Relaxed structures: HfNI on MoSeTe

In the stack, the two sheets are strained by up to about 3% to share a cell.

The stack (Hf24I24Mo13N24Se13Te13), relaxed in r2SCAN+rVV10:
111
Lattice="12.5599 0 0 -6.2799 10.8772 0 0 0 28.2563" pbc="T T F"
Se 7.245 0.279 7.021
Se 3.866 1.119 7.019
Se 0.481 1.955 7.017
Se 9.659 2.789 7.02
Se 6.281 3.625 7.021
Se 2.899 4.463 7.021
Se -0.482 5.299 7.021
Se 8.698 6.134 7.019
Se 5.315 6.969 7.017
Se 1.931 7.808 7.02
Se -1.447 8.646 7.019
Se -4.83 9.483 7.015
Se 4.345 10.318 7.017
Mo 12.557 0 8.6
Mo 9.176 0.836 8.607
Mo 5.797 1.675 8.61
Mo 2.412 2.513 8.606
Mo -0.97 3.349 8.607
Mo 8.213 4.183 8.61
Mo 4.831 5.017 8.609
Mo 1.449 5.856 8.61
Mo -1.929 6.696 8.608
Mo 7.249 7.529 8.602
Mo 3.865 8.362 8.604
Mo 0.485 9.204 8.609
Mo -2.896 10.044 8.603
Te 7.245 0.277 10.442
Te 3.859 1.121 10.435
Te 0.474 1.952 10.431
Te 9.659 2.786 10.44
Te 6.282 3.626 10.443
Te 2.896 4.462 10.441
Te -0.484 5.301 10.443
Te 8.702 6.14 10.436
Te 5.321 6.969 10.432
Te 1.935 7.805 10.441
Te -1.447 8.652 10.438
Te -4.829 9.486 10.423
Te 4.347 10.311 10.429
I 4.5 0.162 14.299
I 10.78 0.178 14.306
I 1.366 1.982 14.303
I 7.638 1.985 14.291
I -1.779 3.798 14.293
I 4.496 3.795 14.292
I 1.357 5.61 14.289
I 7.629 5.607 14.298
I -1.786 7.414 14.295
I 4.489 7.427 14.302
I -4.925 9.23 14.314
I 1.355 9.237 14.292
Hf 2.404 0.17 16.514
Hf 8.683 0.171 16.512
Hf -0.737 1.983 16.512
Hf 5.544 1.983 16.511
Hf 2.404 3.796 16.511
Hf 8.683 3.796 16.511
Hf -0.737 5.608 16.509
Hf 5.543 5.608 16.512
Hf -3.877 7.421 16.513
Hf 2.403 7.422 16.51
Hf -0.737 9.235 16.511
Hf 5.543 9.235 16.514
N 0.311 0.172 16.927
N 6.591 0.171 16.925
N 3.452 1.983 16.926
N 9.729 1.985 16.926
N 0.311 3.796 16.924
N 6.589 3.795 16.925
N -2.83 5.608 16.924
N 3.449 5.608 16.924
N 0.31 7.421 16.923
N 6.588 7.42 16.927
N -2.829 9.233 16.926
N 3.448 9.235 16.926
N 2.404 0.169 18.669
N 8.684 0.17 18.668
N -0.737 1.984 18.668
N 5.543 1.983 18.668
N 2.403 3.796 18.668
N 8.683 3.797 18.668
N -0.736 5.608 18.667
N 5.543 5.607 18.668
N -3.877 7.421 18.669
N 2.403 7.421 18.668
N -0.736 9.235 18.668
N 5.543 9.235 18.669
Hf 0.31 0.17 19.086
Hf 6.59 0.17 19.085
Hf 3.45 1.983 19.086
Hf 9.73 1.984 19.086
Hf 0.31 3.796 19.085
Hf 6.59 3.795 19.086
Hf -2.83 5.608 19.085
Hf 3.45 5.608 19.085
Hf 0.31 7.421 19.085
Hf 6.59 7.421 19.086
Hf -2.829 9.234 19.085
Hf 3.449 9.234 19.085
I 4.497 0.17 21.294
I 10.777 0.17 21.294
I 1.357 1.983 21.294
I 7.637 1.983 21.294
I -1.783 3.796 21.294
I 4.497 3.796 21.294
I 1.357 5.609 21.294
I 7.637 5.609 21.294
I -1.783 7.421 21.294
I 4.497 7.421 21.294
I -4.923 9.234 21.294
I 1.357 9.234 21.294
